Relaxed structures: P-3m1 SrZn2P2(0001) on P-3m1 La2O3(0001)

1 cell of SrZn2P2(0001) on 1 of La2O3(0001), with [1-210] along [11-20]; the film is strained by −3.5% and −3.5% in the plane and +2.1% along its normal. The learned potential PET-MAD placed the film on the substrate, for up to three pairs of terminations. DFT then relaxed up to 6 Å on each side of the interface, with the rest of the substrate held and the rest of the film rigid, and the same atoms of each slab alone.

The interface (6 La, 9 O, 8 P, 4 Sr and 8 Zn atoms), relaxed in r2SCAN+rVV10:
35
Lattice="3.9241 0 0 -1.9621 3.3984 0 0 0 60.48" pbc="T T F"
O -0.001 2.262 7.651
La 1.959 1.127 8.279
O 0.003 0.007 9.814
La -0.003 2.263 11.308
O 1.964 1.134 11.982
O 0 2.266 13.748
La 1.962 1.133 14.406
O 0 0 15.896
La 0 2.266 17.387
O 1.962 1.133 18.045
O -0.001 2.265 19.828
La 1.961 1.132 20.487
O 3.921 0.001 21.975
La -0.006 2.263 23.474
O 1.957 1.131 24.024
Zn 1.955 1.13 26.078
P -0.007 2.262 26.673
Sr 1.953 3.394 28.689
P 1.952 1.128 30.675
Zn -0.01 2.261 31.376
Zn 1.952 1.128 33.205
P -0.01 2.261 33.914
Sr 1.952 3.394 35.903
P 1.952 1.128 37.892
Zn -0.01 2.261 38.6
Zn 1.952 1.128 40.43
P -0.01 2.261 41.138
Sr 1.952 3.394 43.127
P 1.952 1.128 45.116
Zn -0.01 2.261 45.825
Zn 1.952 1.128 47.654
P -0.01 2.261 48.358
Sr 1.952 3.393 50.33
P 1.952 1.126 52.438
Zn -0.011 2.26 52.828

The strained slab of P-3m1 SrZn2P2(0001) alone (8 P, 4 Sr and 8 Zn atoms), relaxed in r2SCAN+rVV10:
20
Lattice="3.9241 0 0 -1.9621 3.3984 0 0 0 40.32" pbc="T T F"
Zn 1.947 1.123 6.849
P -0.015 2.256 7.238
Sr 1.946 3.389 9.329
P 1.946 1.124 11.319
Zn -0.015 2.256 12.021
Zn 1.947 1.124 13.85
P -0.015 2.257 14.558
Sr 1.947 3.389 16.548
P 1.947 1.123 18.537
Zn -0.015 2.256 19.245
Zn 1.947 1.124 21.075
P -0.015 2.257 21.783
Sr 1.947 3.389 23.772
P 1.947 1.123 25.761
Zn -0.015 2.256 26.47
Zn 1.947 1.124 28.299
P -0.015 2.257 29.003
Sr 1.946 3.388 30.974
P 1.947 1.122 33.083
Zn -0.016 2.256 33.473
